Relaxed structures: Ge/Si0.4375Ge0.5625 on Si0.4375Ge0.5625(110)

Each layer is strained to the substrate's lattice, and an alloy is one quasirandom cell.

A superlattice of the two layers (Ge100Si28), relaxed in r2SCAN:
128
Lattice="7.856 0 0 0 11.11 0 0 0 31.7853" pbc="T T T"
Ge 3.935 0.003 1.015
Ge 7.848 0.023 0.981
Ge 5.897 4.144 0.981
Ge 1.961 4.172 1
Ge 3.937 5.575 0.989
Ge 7.849 5.583 0.986
Ge 1.959 9.716 1.012
Ge 5.896 9.686 0.978
Ge 3.931 1.377 3.024
Ge 7.853 1.377 3.011
Ge 1.963 2.791 3.011
Ge 5.892 2.792 3.012
Ge 3.931 6.934 3.015
Ge 7.853 6.935 3.017
Ge 1.962 8.346 3.025
Ge 5.893 8.349 3.017
Ge 0.001 0.014 5.032
Ge 3.927 0.015 5.04
Ge 1.964 4.154 5.031
Ge 5.892 4.157 5.031
Ge 0 5.565 5.032
Ge 3.927 5.567 5.03
Ge 1.964 9.712 5.04
Ge 5.891 9.716 5.033
Ge 0 1.381 7.049
Ge 0 6.934 7.049
Ge 3.928 6.935 7.046
Ge 5.892 8.344 7.046
Ge 3.928 1.382 7.053
Ge 1.963 2.791 7.051
Ge 5.892 2.791 7.051
Ge 1.963 8.344 7.054
Ge 3.928 0.011 9.064
Ge 7.855 0.012 9.065
Ge 1.963 4.159 9.067
Ge 5.892 4.158 9.069
Ge 3.928 5.567 9.061
Ge 7.855 5.569 9.069
Ge 1.963 9.713 9.068
Ge 5.892 9.712 9.062
Ge -0.001 1.381 11.081
Ge 3.928 1.378 11.078
Ge 1.964 2.788 11.082
Ge 5.891 2.79 11.089
Ge 3.928 6.934 11.076
Ge 7.855 6.937 11.087
Ge 1.965 8.345 11.083
Ge 5.89 8.347 11.081
Ge 0.002 0.015 13.097
Ge 3.926 0.02 13.097
Ge 1.962 4.151 13.1
Ge 5.893 4.156 13.11
Ge 0.003 5.565 13.1
Ge 3.925 5.568 13.091
Ge 1.963 9.71 13.1
Ge 5.893 9.715 13.097
Ge 0.002 1.363 15.129
Ge 3.926 1.396 15.108
Ge 1.952 2.809 15.138
Ge 5.904 2.8 15.142
Ge 0.002 6.906 15.136
Ge 3.925 6.94 15.102
Ge 5.902 8.333 15.103
Ge 1.953 8.354 15.129
Si 1.934 4.198 17.09
Si 5.922 4.17 17.109
Ge 3.936 5.514 17.078
Si 7.848 5.537 17.111
Si 1.933 9.74 17.077
Ge 5.924 9.712 17.112
Si 0.02 11.097 17.085
Ge 3.907 11.087 17.082
Ge 3.95 1.426 19.032
Ge 7.836 1.397 19.022
Si 5.902 2.799 19.02
Si 7.836 6.925 19.02
Ge 3.948 6.955 19.041
Ge 1.925 8.329 19.005
Si 5.928 8.297 19.043
Ge 1.955 2.83 19.051
Ge 7.838 0.024 21.042
Ge 5.906 4.127 21.02
Si 1.95 4.188 21.02
Ge 0.013 5.582 21.012
Ge 3.913 5.552 21.043
Ge 1.951 9.716 21.011
Ge 5.907 9.652 21.019
Ge 3.947 11.105 21.003
Ge 3.952 1.42 22.978
Si 7.834 1.393 23.002
Ge 1.925 2.803 22.975
Si 5.93 2.774 23.006
Si 7.833 6.926 23.001
Si 3.95 6.95 22.984
Ge 1.956 8.302 23.003
Si 5.9 8.274 22.981
Si 1.932 4.209 24.916
Si 5.926 4.156 24.915
Ge 3.942 5.523 24.899
Si 7.843 5.551 24.922
Si 1.93 9.742 24.914
Ge 5.926 9.687 24.92
Si 0.014 11.107 24.896
Ge 3.912 11.08 24.927
Ge 7.834 1.393 26.849
Si 5.903 2.801 26.84
Si 7.834 6.923 26.846
Ge 1.923 8.331 26.843
Ge 3.952 1.425 26.874
Ge 1.954 2.834 26.876
Ge 3.95 6.955 26.876
Si 5.931 8.299 26.875
Ge 5.905 4.129 28.837
Si 1.952 4.191 28.847
Ge 0.012 5.583 28.839
Ge 1.952 9.72 28.847
Ge 5.906 9.654 28.849
Ge 3.948 11.1 28.842
Ge 7.837 0.023 28.872
Ge 3.917 5.55 28.878
Ge 3.954 1.409 30.816
Si 7.831 1.411 30.817
Ge 1.935 2.784 30.781
Si 5.92 2.765 30.808
Si 3.953 6.948 30.821
Si 7.832 6.952 30.81
Ge 1.965 8.291 30.821
Si 5.892 8.284 30.816
